Relaxed structures from a DFT study of Gd in place of Hf at the head-to-tail 90° domain wall on (011) in polar orthorhombic (Pca21) HfO2

They can include metastable forms and reference structures, such as a clean host or a free molecule. Learned potentials proposed many of the starting structures, and made any amorphous part.

The defect with the wall at one place (GdHf87O176, charge -1), relaxed in r2SCAN+rVV10:
264
Lattice="7.1141 5.2312 0 0 10.4624 0 3.5564 -0.0795 39.3342" pbc="T T T"
O 1.452 3.37 0.323
O 1.451 8.601 0.324
O 4.87 3.718 0.786
O 1.609 6.051 0.822
O 4.871 8.95 0.786
O 1.609 11.283 0.822
Hf 6.688 7.952 0.858
Hf 6.687 13.183 0.857
Hf 3.171 2.465 0.956
O 5.041 6.355 1.005
Hf 3.172 7.696 0.955
O 5.043 11.586 1.005
O 6.787 9.684 2.141
O 6.787 14.916 2.14
O 2.959 4.06 2.515
O 2.959 9.292 2.514
Hf 4.839 5.039 2.622
O 7.159 7.097 2.619
Hf 4.839 10.27 2.622
O 7.159 12.329 2.619
Hf 1.333 5.396 2.771
O 3.198 6.659 2.774
Hf 1.333 10.626 2.771
O 3.199 11.89 2.774
O 4.96 8.54 3.878
O 4.96 13.772 3.878
O 1.152 3.8 4.346
O 1.152 9.032 4.346
Hf 3.003 2.772 4.41
O 5.432 5.919 4.355
Hf 3.003 8.003 4.41
O 5.432 11.15 4.355
O 1.423 1.202 4.62
O 1.423 6.433 4.62
Hf 6.655 7.672 4.558
Hf 6.655 12.903 4.558
O 3.177 4.515 5.633
O 3.177 9.746 5.633
O 3.666 7.14 6.121
O 6.462 9.243 6.127
O 3.665 12.371 6.121
O 6.462 14.475 6.127
Hf 1.203 5.05 6.198
Hf 1.203 10.282 6.198
Hf 4.866 5.386 6.323
Hf 4.866 10.617 6.323
O 6.734 6.617 6.404
O 6.734 11.848 6.404
O 1.383 3.306 7.418
O 1.383 8.537 7.418
O 4.674 3.816 7.895
O 1.886 5.913 7.897
O 4.674 9.047 7.895
O 1.886 11.144 7.898
Hf 6.519 7.998 7.983
Hf 6.519 13.229 7.983
Hf 3.079 2.444 8.104
Hf 3.079 7.675 8.104
O 4.939 6.437 8.182
O 4.939 11.668 8.182
O 6.706 4.491 9.241
O 6.706 9.722 9.241
O 2.897 4.011 9.671
O 7.204 7.115 9.672
O 2.897 9.242 9.671
O 7.204 12.347 9.671
Hf 4.724 5.063 9.763
Hf 4.724 10.294 9.763
Hf 1.303 5.367 9.887
Hf 1.303 10.598 9.887
O 3.128 6.628 9.953
O 3.128 11.86 9.952
O 4.895 3.336 11.01
O 4.895 8.567 11.01
O 5.311 5.982 11.449
O 5.311 11.213 11.449
O 1.197 3.769 11.453
O 1.197 9 11.453
Hf 2.973 2.714 11.575
Hf 6.628 7.716 11.641
Hf 2.973 7.945 11.575
Hf 6.628 12.947 11.641
O 1.357 1.15 11.744
O 1.356 6.381 11.744
O 3.165 4.376 13.022
O 3.165 9.607 13.021
O 6.496 4.112 13.067
O 6.496 9.343 13.067
O 3.513 1.78 13.297
O 3.513 7.012 13.297
O 6.586 6.723 13.442
Hf 8.273 10.279 13.356
O 6.586 11.954 13.442
Hf 8.273 15.51 13.356
Hf 4.893 5.362 13.461
Hf 4.893 10.594 13.461
O 1.37 3.32 14.6
O 1.37 8.551 14.6
O 5.069 3.693 15.07
O 8.299 6.002 15.134
O 5.068 8.924 15.069
O 8.3 11.234 15.134
Hf 3.249 2.691 15.183
Hf 3.249 7.922 15.183
O 4.892 6.331 15.325
Hf 6.764 7.651 15.29
O 4.893 11.562 15.325
Hf 6.764 12.882 15.29
O 3.142 4.427 16.424
O 3.142 9.658 16.423
O 6.977 4.011 16.807
O 6.977 9.242 16.808
O 2.75 1.834 16.923
Hf 5.092 4.996 16.944
O 2.75 7.066 16.925
Hf 5.092 10.226 16.944
Hf 8.594 5.355 17.1
O 6.732 6.605 17.095
Hf 8.594 10.587 17.1
O 6.733 11.837 17.095
O 4.963 3.255 18.154
O 4.962 8.485 18.156
O 8.779 8.998 18.642
O 8.777 14.231 18.643
O 4.476 5.872 18.658
Hf 6.92 7.965 18.737
O 4.476 11.103 18.656
Hf 6.921 13.197 18.736
Hf 3.268 2.396 18.881
O 8.503 6.402 18.936
Hf 3.266 7.629 18.883
O 8.505 11.632 18.938
O 6.735 4.492 19.908
O 6.738 9.721 19.906
O 3.472 3.958 20.42
O 6.235 7.106 20.427
O 3.47 9.193 20.419
O 6.232 12.338 20.421
Hf 8.716 5.006 20.522
Hf 8.72 10.231 20.518
Hf 5.049 5.349 20.648
Hf 5.052 10.578 20.649
O 3.186 1.331 20.715
O 3.188 6.564 20.718
O 8.521 8.467 21.676
O 8.52 13.706 21.665
O 5.264 3.783 22.201
O 8.004 5.861 22.209
O 5.265 9.021 22.2
O 7.998 11.087 22.192
Hf 3.395 2.728 22.296
Hf 3.393 7.973 22.296
Hf 6.833 7.624 22.435
Hf 6.841 12.849 22.427
O 4.976 6.414 22.497
O 4.977 11.643 22.492
O 3.19 4.494 23.43
O 3.201 9.745 23.434
O 2.621 7.134 23.948
O 2.69 1.882 23.985
O 7.062 3.934 23.985
O 7.05 9.185 23.971
Hf 5.187 4.997 24.059
Hf 5.187 10.243 24.079
Hf 8.629 5.348 24.217
Hf 8.626 10.583 24.2
O 6.764 6.558 24.291
O 6.75 11.786 24.268
O 4.992 3.281 25.305
O 4.987 8.495 25.252
O 4.361 5.896 25.629
O 8.908 14.263 25.72
O 8.83 9.037 25.751
O 4.469 11.104 25.773
Hf 6.982 7.976 25.859
Hf 7.007 13.193 25.853
Hf 3.286 2.39 26.006
Hf 3.291 7.619 25.98
O 8.533 11.646 26.049
O 8.573 6.417 26.064
O 6.934 4.446 26.974
O 6.775 9.763 27.015
O 3.385 3.855 27.584
Hf 8.784 4.991 27.649
O 6.344 7.201 27.577
O 3.519 9.166 27.576
Hf 8.744 10.243 27.647
O 6.25 12.362 27.569
Gd 5.098 5.288 27.744
Hf 5.083 10.579 27.771
O 3.221 1.311 27.863
O 3.129 6.597 27.852
O 8.526 8.521 28.925
O 8.549 13.73 28.879
Hf 3.398 2.708 29.437
O 8.046 5.863 29.355
Hf 3.434 7.947 29.43
O 5.291 9.037 29.353
O 8.017 11.087 29.361
O 5.245 3.702 29.466
Hf 6.844 7.624 29.565
O 4.993 11.602 29.634
Hf 6.859 12.847 29.562
O 4.965 6.471 29.744
O 3.212 4.478 30.662
O 3.224 9.696 30.654
O 9.787 12.338 31.145
O 7.059 3.954 31.164
Hf 5.2 5.008 31.212
O 9.84 7.084 31.16
O 7.038 9.189 31.179
Hf 5.2 10.241 31.209
Hf 8.64 5.333 31.335
Hf 8.632 10.567 31.327
O 6.803 6.559 31.441
O 6.763 11.806 31.43
O 5.003 8.487 32.45
O 5.011 3.271 32.484
O 4.501 5.865 32.926
O 8.83 8.995 32.933
O 4.509 11.094 32.931
O 8.829 14.233 32.938
Hf 6.988 7.941 32.996
Hf 6.987 13.179 32.998
Hf 3.313 2.393 33.123
Hf 3.305 7.622 33.105
O 8.567 6.38 33.216
O 8.552 11.608 33.207
O 6.8 4.433 34.296
O 6.796 9.659 34.293
O 3.481 3.962 34.719
O 6.297 7.064 34.703
O 3.488 9.19 34.712
O 6.304 12.294 34.706
Hf 8.781 5.013 34.782
Hf 8.774 10.245 34.778
Hf 5.081 5.316 34.893
Hf 5.085 10.548 34.899
O 3.255 1.351 34.982
O 3.247 6.584 34.972
O 8.602 8.527 36.068
O 8.604 13.758 36.068
O 5.184 3.718 36.499
O 8.187 5.933 36.483
O 5.184 8.949 36.501
O 8.187 11.162 36.483
Hf 3.411 2.663 36.591
Hf 3.412 7.891 36.585
Hf 6.867 7.665 36.653
Hf 6.868 12.897 36.655
O 5.017 6.323 36.762
O 5.021 11.557 36.768
O 6.993 4.049 38.129
O 6.993 9.279 38.13
O 10.33 9.545 38.084
O 10.33 14.776 38.084
O 9.985 6.958 38.323
O 9.985 12.19 38.321
Hf 5.219 5.004 38.372
Hf 5.218 10.234 38.374
Hf 8.601 5.31 38.469
O 6.891 6.667 38.465
Hf 8.601 10.542 38.469
O 6.895 11.899 38.466

The defect with the wall at one place (GdHf87O176, charge -1), relaxed in r2SCAN+rVV10:
264
Lattice="7.1141 5.2312 0 0 10.4624 0 3.5564 -0.0795 39.3342" pbc="T T T"
O 1.424 3.356 0.277
O 1.423 8.587 0.278
O 4.838 3.73 0.746
O 4.839 8.961 0.746
O 1.609 6.039 0.811
O 1.608 11.27 0.811
Hf 6.659 7.959 0.86
Hf 6.658 13.191 0.86
Hf 3.143 2.456 0.967
O 5.015 6.368 1.002
Hf 3.143 7.687 0.967
O 5.015 11.599 1.002
O 6.765 9.694 2.1
O 6.765 14.926 2.1
O 2.93 4.047 2.485
O 2.93 9.278 2.485
Hf 4.815 5.032 2.622
O 7.157 7.103 2.602
Hf 4.815 10.263 2.622
O 7.157 12.334 2.6
Hf 1.313 5.392 2.777
O 3.175 6.641 2.772
Hf 1.313 10.623 2.777
O 3.174 11.873 2.773
O 4.945 8.522 3.833
O 4.944 13.754 3.831
O 1.129 3.806 4.32
O 5.431 5.909 4.335
O 1.128 9.035 4.319
O 5.432 11.139 4.333
Hf 2.986 2.772 4.413
Hf 2.987 8.001 4.414
O 1.402 1.207 4.615
O 1.404 6.439 4.613
Hf 6.641 7.666 4.56
Hf 6.639 12.895 4.558
O 3.172 4.529 5.585
O 3.169 9.757 5.583
O 3.672 7.143 6.104
O 6.437 9.229 6.097
O 3.675 12.375 6.098
O 6.435 14.456 6.098
Hf 1.191 5.043 6.199
Hf 1.187 10.267 6.195
Hf 4.857 5.386 6.325
Hf 4.855 10.614 6.327
O 6.719 6.601 6.395
O 6.72 11.83 6.392
O 1.387 3.28 7.342
O 1.386 8.504 7.353
O 4.642 3.82 7.878
O 1.903 5.897 7.886
O 4.642 9.057 7.878
O 1.909 11.123 7.87
Hf 6.514 8.009 7.973
Hf 6.512 13.227 7.973
Hf 3.066 2.423 8.104
Hf 3.073 7.66 8.112
O 4.93 6.45 8.174
O 4.929 11.679 8.169
O 6.716 4.53 9.107
O 6.705 9.782 9.111
O 7.285 7.171 9.625
O 2.857 9.222 9.648
O 2.845 3.97 9.662
Hf 4.72 5.034 9.736
O 7.217 12.381 9.662
Hf 4.72 10.279 9.756
Hf 1.278 5.385 9.894
Hf 1.28 10.62 9.877
O 3.156 11.823 9.946
O 3.142 6.594 9.968
O 4.919 8.532 10.929
O 4.915 3.318 10.983
O 5.545 5.932 11.306
O 1.076 9.073 11.428
O 8.113 9.068 11.397
Hf 2.9 2.767 11.53
Hf 2.925 8.013 11.536
O 5.438 11.14 11.45
O 1.373 1.22 11.727
O 1.334 6.453 11.741
Hf 6.615 7.655 11.657
Hf 6.62 12.889 11.683
O 2.972 4.482 12.653
O 3.132 9.799 12.692
O 3.657 1.935 13.247
O 6.522 3.892 13.261
O 3.563 7.237 13.255
O 6.387 9.203 13.253
Hf 8.236 10.258 13.326
Hf 8.277 15.51 13.324
Gd 4.809 5.324 13.42
Hf 4.824 10.615 13.448
O 6.777 6.633 13.529
O 6.685 11.81 13.54
O 1.358 3.304 14.557
O 1.381 8.558 14.602
O 1.89 0.661 15.038
O 1.86 5.899 15.032
O 4.615 9.073 15.03
O 4.661 3.737 15.143
Hf 6.473 7.982 15.107
Hf 6.509 13.207 15.115
Hf 3.048 2.421 15.239
Hf 3.063 7.66 15.242
O 4.913 11.638 15.311
O 4.942 6.507 15.421
O 6.694 4.514 16.339
O 6.683 9.732 16.331
O 2.847 3.991 16.841
O 7.233 7.142 16.822
O 7.18 12.351 16.837
Hf 4.707 5.044 16.889
O 2.869 9.226 16.856
Hf 4.707 10.277 16.886
Hf 8.389 5.372 17.004
Hf 8.381 10.601 17.012
O 3.143 1.38 17.108
O 3.104 6.595 17.118
O 4.903 8.523 18.127
O 4.896 3.307 18.161
O 5.405 5.901 18.603
O 8.192 9.038 18.615
O 5.397 11.13 18.608
O 8.191 14.262 18.61
Hf 2.92 2.753 18.675
Hf 2.919 7.978 18.674
Hf 6.602 7.659 18.782
Hf 6.594 12.891 18.8
O 8.469 6.413 18.884
O 8.454 11.648 18.893
O 3.107 4.469 19.973
O 3.111 9.695 19.97
O 3.603 1.868 20.383
O 6.425 3.998 20.396
O 3.609 7.1 20.381
O 6.418 9.226 20.39
Hf 8.246 5.05 20.455
Hf 8.24 10.28 20.459
Hf 4.825 5.352 20.57
O 6.659 6.62 20.649
Hf 4.822 10.584 20.576
O 6.652 11.85 20.659
O 8.416 8.563 21.745
O 8.419 13.794 21.745
O 4.722 3.754 22.176
O 8.834 5.967 22.159
O 4.723 8.985 22.178
O 8.834 11.2 22.16
Hf 3.038 2.471 22.332
Hf 3.039 7.701 22.33
Hf 6.495 7.927 22.263
Hf 6.496 13.162 22.269
O 4.89 6.36 22.44
O 4.886 11.593 22.445
O 2.914 4.085 23.807
O 6.691 4.35 23.762
O 2.913 9.315 23.807
O 6.691 9.581 23.761
Hf 4.688 5.04 24.049
O 7.036 6.994 23.998
O 7.037 12.226 24
O 3.012 1.472 24.143
Hf 8.42 5.347 24.145
O 3.016 6.703 24.141
Hf 4.688 10.27 24.051
Hf 8.42 10.578 24.145
O 4.899 3.325 25.334
O 4.899 8.556 25.335
O 4.738 6.006 25.834
O 8.594 8.906 25.798
O 4.738 11.238 25.834
O 8.594 14.137 25.798
Hf 6.778 7.909 25.868
Hf 6.778 13.14 25.869
Hf 3.179 2.421 25.967
O 8.423 6.311 26.016
Hf 3.179 7.652 25.967
O 8.425 11.543 26.015
O 6.677 4.41 27.152
O 6.677 9.642 27.151
O 3.392 4.017 27.526
O 3.392 9.248 27.526
Hf 8.625 4.995 27.633
O 6.306 7.054 27.63
Hf 8.625 10.226 27.633
O 6.306 12.285 27.63
O 3.152 1.384 27.786
Hf 5.016 5.352 27.782
O 3.152 6.615 27.786
Hf 5.016 10.583 27.782
O 8.505 8.497 28.89
O 8.505 13.729 28.89
Hf 3.347 2.728 29.421
O 5.198 3.757 29.357
O 8.032 5.876 29.366
Hf 3.347 7.959 29.421
O 5.198 8.988 29.357
O 8.032 11.107 29.366
O 4.927 6.39 29.631
Hf 6.809 7.629 29.569
O 4.927 11.621 29.631
Hf 6.809 12.86 29.569
O 3.173 4.471 30.644
O 3.173 9.703 30.644
O 7.002 3.969 31.138
O 9.799 7.096 31.132
O 7.002 9.2 31.138
O 9.799 12.327 31.132
Hf 5.147 5.007 31.209
Hf 5.147 10.238 31.209
Hf 8.598 5.343 31.334
Hf 8.598 10.574 31.334
O 6.73 6.574 31.415
O 6.73 11.805 31.415
O 4.967 3.263 32.429
O 4.967 8.494 32.429
O 4.464 5.869 32.909
O 8.79 9.004 32.906
O 4.464 11.101 32.909
O 8.79 14.235 32.906
Hf 6.945 7.954 32.994
Hf 6.945 13.186 32.994
Hf 3.271 2.401 33.115
Hf 3.271 7.632 33.115
O 8.525 6.394 33.193
O 8.525 11.625 33.193
O 6.758 4.448 34.252
O 6.758 9.679 34.252
O 3.453 3.967 34.682
O 6.26 7.072 34.683
O 3.453 9.198 34.682
O 6.26 12.303 34.683
Hf 8.74 5.02 34.774
Hf 8.74 10.251 34.774
Hf 5.047 5.324 34.898
Hf 5.047 10.555 34.898
O 3.222 1.354 34.964
O 3.222 6.585 34.964
O 8.569 8.524 36.022
O 8.569 13.755 36.022
O 5.152 3.725 36.464
O 8.154 5.939 36.46
O 5.152 8.956 36.464
O 8.153 11.17 36.461
Hf 3.377 2.671 36.586
Hf 3.377 7.902 36.586
Hf 6.836 7.673 36.652
Hf 6.836 12.904 36.652
O 4.993 6.338 36.755
O 4.994 11.569 36.755
O 10.299 9.564 38.033
O 10.299 14.795 38.033
O 6.968 4.07 38.078
O 6.967 9.301 38.078
O 9.952 6.968 38.308
O 9.951 12.199 38.309
Hf 5.191 5.005 38.367
Hf 5.191 10.236 38.367
Hf 8.571 5.319 38.473
O 6.878 6.681 38.453
Hf 8.571 10.55 38.473
O 6.878 11.912 38.453

The defect with the wall at one place (GdHf87O176, charge -1), relaxed in r2SCAN+rVV10:
264
Lattice="7.1141 5.2312 0 0 10.4624 0 3.5564 -0.0795 39.3342" pbc="T T T"
O 1.45 3.363 0.296
O 1.45 8.595 0.296
O 4.865 3.727 0.763
O 1.622 6.045 0.813
O 4.865 8.958 0.763
O 1.621 11.277 0.813
Hf 6.684 7.958 0.855
Hf 6.684 13.189 0.855
Hf 3.169 2.461 0.958
O 5.041 6.364 1.001
Hf 3.169 7.692 0.958
O 5.041 11.595 1.001
O 6.786 9.692 2.116
O 6.786 14.924 2.116
O 2.954 4.055 2.496
O 2.954 9.286 2.496
Hf 4.836 5.038 2.618
O 7.168 7.103 2.606
Hf 4.836 10.269 2.618
O 7.168 12.334 2.606
Hf 1.333 5.396 2.77
O 3.197 6.651 2.77
Hf 1.333 10.627 2.77
O 3.197 11.882 2.77
O 4.961 8.535 3.852
O 4.961 13.766 3.852
O 1.148 3.805 4.327
O 5.44 5.917 4.34
O 1.148 9.036 4.327
O 5.44 11.148 4.34
Hf 3.002 2.774 4.406
Hf 3.002 8.005 4.406
O 1.42 1.208 4.613
O 1.42 6.44 4.613
Hf 6.655 7.672 4.555
Hf 6.655 12.904 4.555
O 3.179 4.522 5.606
O 3.179 9.753 5.607
O 3.672 7.143 6.106
O 6.459 9.242 6.108
O 3.672 12.374 6.106
O 6.459 14.473 6.108
Hf 1.203 5.051 6.193
Hf 1.203 10.282 6.193
Hf 4.867 5.387 6.32
Hf 4.866 10.618 6.32
O 6.73 6.614 6.395
O 6.73 11.845 6.395
O 1.384 3.302 7.392
O 1.384 8.534 7.393
O 4.671 3.82 7.874
O 1.89 5.913 7.881
O 4.672 9.052 7.875
O 1.891 11.144 7.881
Hf 6.518 8 7.977
Hf 6.518 13.231 7.977
Hf 3.079 2.446 8.101
Hf 3.079 7.678 8.101
O 4.936 6.444 8.172
O 4.936 11.674 8.172
O 6.707 4.496 9.219
O 6.707 9.727 9.22
O 2.895 4.011 9.649
O 2.897 9.243 9.648
O 7.21 7.117 9.654
O 7.207 12.347 9.655
Hf 4.724 5.065 9.757
Hf 4.724 10.297 9.758
Hf 1.304 5.367 9.884
O 3.122 6.628 9.94
Hf 1.305 10.598 9.882
O 3.123 11.859 9.941
O 4.895 3.333 10.983
O 4.896 8.566 10.982
O 1.205 3.768 11.435
O 5.303 5.992 11.432
O 1.206 8.995 11.43
O 5.303 11.222 11.437
Hf 2.978 2.712 11.572
Hf 6.63 7.723 11.633
Hf 2.98 7.942 11.57
Hf 6.63 12.951 11.636
O 1.354 1.149 11.732
O 1.352 6.381 11.734
O 6.496 4.131 13.018
O 3.174 4.374 13.011
O 6.494 9.365 13.026
O 3.174 9.605 13.004
O 3.508 1.776 13.29
O 3.507 7.005 13.287
Hf 8.276 15.502 13.344
O 6.574 6.74 13.425
Hf 8.275 10.279 13.352
O 6.578 11.969 13.435
Hf 4.901 5.371 13.461
Hf 4.897 10.605 13.463
O 1.369 3.307 14.561
O 1.369 8.531 14.567
O 5.097 3.71 15.05
O 8.248 5.971 15.121
O 5.089 8.931 15.053
O 8.274 11.216 15.135
Hf 3.26 2.723 15.169
Hf 3.255 7.929 15.174
O 4.9 6.348 15.317
Hf 6.778 7.632 15.295
O 4.898 11.582 15.326
Hf 6.773 12.871 15.306
O 3.16 4.463 16.374
O 3.144 9.668 16.376
O 6.991 4.002 16.797
O 7.002 9.212 16.811
O 2.673 1.883 16.877
Hf 5.108 5.004 16.944
O 2.752 7.083 16.915
Hf 5.105 10.211 16.921
Hf 8.605 5.361 17.094
O 6.718 6.585 17.095
Hf 8.61 10.588 17.112
O 6.742 11.818 17.113
O 4.972 3.275 18.156
O 4.976 8.522 18.217
O 4.375 11.138 18.518
O 1.745 3.781 18.602
O 8.783 14.25 18.631
O 4.472 5.877 18.664
Hf 6.963 7.965 18.732
Hf 6.937 13.211 18.736
Hf 3.272 2.392 18.869
O 8.495 6.412 18.929
Hf 3.265 7.624 18.9
O 8.537 11.646 18.944
O 6.749 4.526 19.906
O 6.907 9.671 19.863
O 3.489 3.941 20.457
Hf 8.71 5.01 20.531
O 6.234 7.128 20.452
O 3.352 9.095 20.467
Hf 8.752 10.22 20.533
O 6.326 12.43 20.456
Gd 5.072 10.519 20.626
O 3.101 1.367 20.731
Hf 5.059 5.348 20.655
O 3.193 6.544 20.746
O 8.524 8.499 21.766
O 8.499 13.751 21.811
O 5.264 3.804 22.235
O 7.99 5.855 22.244
O 8.017 11.093 22.237
Hf 3.406 2.716 22.312
Hf 3.37 7.942 22.322
O 5.22 8.932 22.348
Hf 6.833 7.616 22.446
Hf 6.818 12.854 22.448
O 4.968 6.372 22.517
O 4.938 11.702 22.625
O 3.197 4.47 23.532
O 3.186 9.713 23.541
O 2.643 1.878 24.027
O 2.694 7.087 24.041
O 7.038 9.183 24.044
O 7.017 3.955 24.057
Hf 5.175 5.007 24.091
Hf 5.176 10.237 24.094
Hf 8.605 5.338 24.21
Hf 8.613 10.566 24.217
O 6.736 6.573 24.314
O 6.774 11.789 24.323
O 4.972 3.246 25.315
O 4.979 8.492 25.348
O 4.473 5.859 25.813
O 8.816 9.009 25.823
O 4.466 11.093 25.809
O 8.816 14.233 25.818
Hf 6.963 7.956 25.877
Hf 6.964 13.181 25.875
Hf 3.277 2.384 25.985
Hf 3.285 7.616 26.003
O 8.524 6.382 26.089
O 8.538 11.616 26.098
O 6.761 4.469 27.101
O 6.765 9.705 27.103
O 3.488 3.951 27.596
O 6.261 7.092 27.591
O 3.481 9.185 27.603
O 6.256 12.324 27.589
Hf 8.746 5.003 27.653
Hf 8.752 10.234 27.657
Hf 5.069 5.338 27.774
Hf 5.066 10.569 27.769
O 3.198 1.339 27.864
O 3.205 6.569 27.872
O 8.547 8.482 28.876
O 8.546 13.713 28.876
Hf 3.419 2.72 29.43
O 5.271 3.771 29.374
O 8.044 5.861 29.367
Hf 3.419 7.953 29.436
O 5.271 9.002 29.373
O 8.044 11.093 29.368
O 4.989 6.387 29.646
Hf 6.853 7.617 29.553
O 4.986 11.616 29.642
Hf 6.852 12.848 29.552
O 3.218 4.471 30.651
O 3.218 9.702 30.653
O 9.833 7.092 31.143
O 9.832 12.324 31.145
O 7.052 3.956 31.152
Hf 5.202 5.005 31.211
O 7.052 9.187 31.152
Hf 5.203 10.237 31.21
Hf 8.639 5.339 31.333
Hf 8.64 10.569 31.333
O 6.775 6.57 31.423
O 6.773 11.802 31.422
O 5.008 3.26 32.44
O 5.008 8.491 32.439
O 4.506 5.865 32.918
O 8.831 9 32.92
O 4.506 11.096 32.917
O 8.831 14.231 32.921
Hf 6.989 7.948 32.993
Hf 6.989 13.179 32.993
Hf 3.311 2.394 33.113
Hf 3.312 7.626 33.114
O 8.561 6.386 33.201
O 8.56 11.617 33.201
O 6.796 4.438 34.269
O 6.796 9.67 34.269
O 3.488 3.963 34.696
O 6.297 7.069 34.691
O 3.489 9.194 34.696
O 6.297 12.3 34.691
Hf 8.778 5.015 34.775
Hf 8.778 10.246 34.775
Hf 5.084 5.32 34.895
Hf 5.084 10.552 34.895
O 3.255 1.351 34.968
O 3.254 6.583 34.968
O 8.603 8.525 36.041
O 8.604 13.756 36.041
O 5.184 3.722 36.48
O 8.187 5.936 36.469
O 5.184 8.953 36.48
O 8.186 11.167 36.469
Hf 3.411 2.666 36.585
Hf 3.411 7.897 36.585
Hf 6.869 7.67 36.65
Hf 6.869 12.901 36.65
O 5.022 6.332 36.758
O 5.022 11.563 36.758
O 6.996 4.061 38.098
O 6.996 9.292 38.098
O 10.328 9.555 38.055
O 10.328 14.786 38.056
O 9.983 6.964 38.313
O 9.983 12.195 38.313
Hf 5.219 5.004 38.366
Hf 5.219 10.236 38.367
Hf 8.601 5.316 38.468
O 6.9 6.675 38.456
Hf 8.601 10.548 38.468
O 6.9 11.906 38.456
